Relaxed crystal structures

Pb(OH)Br (Pnma), relaxed in r2SCAN:
{"group": "Pnma", "cell": {"a": 7.448, "b": 4.11, "c": 10.077}, "sites": [["Pb", "4c", 0.1953, 0.25, 0.0822], ["O", "4c", 0.3794, 0.25, 0.4611], ["H", "4c", 0.3019, 0.25, 0.3842], ["Br", "4c", 0.4419, 0.25, 0.8187]]}

CsI2Br (Pnma), relaxed in r2SCAN:
{"group": "Pnma", "cell": {"a": 10.988, "b": 6.72, "c": 9.856}, "sites": [["Cs", "4c", 0.8337, 0.25, 0.451], ["Br", "4c", 0.1656, 0.25, 0.3709], ["I", "4c", 0.3704, 0.25, 0.551], ["I", "4c", 0.5706, 0.25, 0.7333]]}

Hg2BrCl (Pnma), relaxed in r2SCAN:
{"group": "Pnma", "cell": {"a": 9.281, "b": 4.651, "c": 11.132}, "sites": [["Hg", "4c", 0.1255, 0.25, 0.3626], ["Hg", "4c", 0.121, 0.25, 0.1315], ["Br", "4c", 0.1295, 0.25, 0.5929], ["Cl", "4c", 0.1199, 0.25, 0.9122]]}

NaOCN (Pnma), relaxed in r2SCAN:
{"group": "Pnma", "cell": {"a": 10.071, "b": 3.578, "c": 6.075}, "sites": [["Na", "4c", -0.0051, 0.25, 0.2632], ["O", "4c", 0.3803, 0.25, 0.5856], ["C", "4c", 0.2596, 0.25, 0.5847], ["N", "4c", 0.1421, 0.25, 0.5837]]}

NaOCN (P63mc), relaxed in r2SCAN:
{"group": "P6_3mc", "cell": {"a": 3.579, "c": 10.045}, "sites": [["Na", "2a", 0, 0, 0], ["O", "2b", "1/3", "2/3", 0.3653], ["C", "2b", "1/3", "2/3", 0.2441], ["N", "2b", "1/3", "2/3", 0.1263]]}

KOCN (Pnma), relaxed in r2SCAN:
{"group": "Pnma", "cell": {"a": 10.673, "b": 4.152, "c": 7.086}, "sites": [["K", "4c", -0.0036, 0.25, 0.2599], ["O", "4c", 0.3721, 0.25, 0.5853], ["C", "4c", 0.2581, 0.25, 0.5853], ["N", "4c", 0.1469, 0.25, 0.5852]]}

KOCN (Pnma), relaxed in PBEsol:
{"group": "Pnma", "cell": {"a": 10.619, "b": 4.149, "c": 7.117}, "sites": [["K", "4c", -0.0037, 0.25, 0.2611], ["O", "4c", 0.3718, 0.25, 0.584], ["C", "4c", 0.2567, 0.25, 0.5844], ["N", "4c", 0.1443, 0.25, 0.5848]]}

RbOCN (Pnma), relaxed in r2SCAN:
{"group": "Pnma", "cell": {"a": 10.9, "b": 4.423, "c": 7.579}, "sites": [["Rb", "4c", -0.0033, 0.25, 0.2597], ["O", "4c", 0.3696, 0.25, 0.5845], ["C", "4c", 0.2579, 0.25, 0.5847], ["N", "4c", 0.149, 0.25, 0.585]]}
